Relaxed point defects in InP (P63mc)

Each is one defect in a periodic cell, named by the atoms that it adds and removes. Nearby atoms may have rearranged, and its site needn't be the most stable one. Unless it was free, the lattice is the bulk crystal's, which may come from another functional.

One interstitial I atom (IIn24P24, charge -1), relaxed in r2SCAN+rVV10:
49
Lattice="8.3101 0 -6.8196 -4.1551 7.1968 -6.8196 4.1551 7.1968 6.8196" pbc="T T T"
I 4.144 7.193 -12.258
P 4.162 4.802 -7.708
P 2.079 8.362 -7.709
P 6.195 8.389 -7.7
In 2.086 5.971 -6.851
In 8.276 9.566 -6.868
In 6.224 6.002 -6.845
In 4.121 9.578 -6.847
P 4.196 2.421 -4.321
P 2.195 5.975 -4.302
P 6.249 6.085 -4.295
P 4.097 9.54 -4.294
P 0.016 9.578 -4.319
P 8.294 9.613 -4.316
P 8.346 2.714 -4.158
P -1.805 5.855 -4.16
P 5.959 13.049 -4.148
In 6.263 1.208 -3.451
In 8.314 12.01 -3.452
In 2.176 1.168 -3.427
In 0.23 4.723 -3.358
In 4.254 4.801 -3.42
In 8.339 5.037 -3.358
In 2.058 8.345 -3.421
In -2.064 8.396 -3.444
In 6.213 8.456 -3.414
In 3.967 11.863 -3.346
P 2.123 1.197 -0.911
P 4.139 4.8 -0.87
P 2.068 8.391 -0.866
P 6.204 8.38 -0.858
P 10.34 8.431 -0.905
P -0.039 11.938 -0.897
P 8.191 4.789 -0.843
P 0.044 4.88 -0.838
P 4.191 11.896 -0.83
In 4.17 2.384 -0.054
In 8.286 9.607 -0.055
In 0.008 2.519 -0.005
In 10.244 5.936 0.017
In 2.101 6.022 0.044
In 6.174 5.997 0.047
In 2.164 13.104 -0.002
In 4.139 9.542 0.054
P 6.153 5.966 2.58
P 2.121 6.117 2.572
P 4.24 9.561 2.582
In 4.094 4.758 3.403
In 2.09 8.51 3.402

One interstitial I atom (IIn24P24, charge +1), relaxed in r2SCAN+rVV10:
49
Lattice="8.3101 0 -6.8196 -4.1551 7.1968 -6.8196 4.1551 7.1968 6.8196" pbc="T T T"
In 4.163 4.827 -10.156
In 1.218 7.892 -9.891
P 4.129 4.762 -7.613
P 2.004 8.327 -7.567
P 6.213 8.357 -7.644
In 4.135 9.605 -6.947
In -0.049 9.576 -6.753
In 8.284 9.59 -6.812
In 2.042 5.924 -6.745
In 6.186 5.971 -6.749
P 9.276 2.942 -4.59
I 6.82 2.682 -4.358
P 4.121 9.572 -4.379
P 3.835 2.385 -4.263
P -2.099 6.001 -4.279
P 8.242 9.657 -4.256
P 6.189 13.076 -4.272
P 2.126 6.024 -4.226
P 6.268 6.061 -4.208
P 0.031 9.616 -4.227
In 4.179 4.794 -3.359
In 0.029 4.917 -3.408
In 8.567 5.201 -3.404
In 2.102 8.418 -3.426
In 6.174 8.457 -3.429
In 10.339 8.588 -3.354
In 4.122 11.877 -3.423
In -1.981 8.324 -3.334
P 2.163 1.078 -0.961
P 8.306 4.827 -0.91
P -0.016 4.888 -0.875
P 2.052 8.433 -0.886
P 6.175 8.372 -0.876
P -0.057 11.981 -0.858
P 4.129 11.973 -0.867
P 4.112 4.753 -0.829
P 10.433 8.447 -0.814
In 0.197 2.447 -0.27
In 2.073 6.05 -0.021
In 6.193 5.966 -0.044
In 10.363 6.027 -0.005
In 8.258 9.53 -0.006
In 4.12 9.588 0.003
In 2.027 13.123 -0.004
P 6.257 5.96 2.505
P 2.309 6.287 2.507
P 4.061 9.741 2.546
In 5.956 8.323 3.344
In 4.185 4.818 3.415

One interstitial I atom (IIn24P24, atomic moments summing to 0.5 μB), loosely relaxed in r2SCAN+rVV10:
49
Lattice="8.3101 0 -6.8196 -4.1551 7.1968 -6.8196 4.1551 7.1968 6.8196" pbc="T T T"
In 4.155 4.845 -10.21
In 0.79 7.719 -9.679
P 4.135 4.798 -7.66
P 2.06 8.375 -7.565
P 6.235 8.37 -7.643
In 4.162 9.625 -6.913
In 6.198 5.971 -6.766
In 8.303 9.604 -6.816
In 2.072 5.985 -6.745
In 0.002 9.583 -6.73
P 9.154 2.872 -4.568
P 4.16 9.543 -4.355
P 3.802 2.446 -4.322
I 6.708 2.495 -4.258
P -2.077 6.013 -4.304
P 8.253 9.648 -4.262
P 6.225 13.155 -4.278
P 2.119 6.041 -4.22
P 6.276 6.01 -4.223
P 0.047 9.627 -4.206
In 4.206 11.868 -3.461
In 4.165 4.793 -3.371
In 0.031 4.907 -3.419
In 8.545 5.104 -3.422
In 2.111 8.431 -3.424
In 6.207 8.408 -3.431
In 10.334 8.557 -3.357
In -1.969 8.336 -3.338
P 2.18 1.132 -0.987
P 8.333 4.839 -0.904
P -0.003 4.896 -0.884
P 2.072 8.439 -0.881
P 6.189 8.372 -0.883
P -0.029 12.003 -0.858
P 4.171 11.999 -0.886
P 4.128 4.761 -0.834
P 10.431 8.464 -0.819
In 0.181 2.458 -0.235
In 6.211 5.97 -0.039
In 10.383 6.04 0.014
In 2.091 6.052 -0.019
In 4.141 9.616 -0.018
In 8.259 9.578 -0.034
In 2.068 13.169 -0.04
P 6.285 5.956 2.51
P 2.285 6.247 2.516
P 4.029 9.737 2.525
In 5.946 8.346 3.307
In 4.203 4.83 3.416
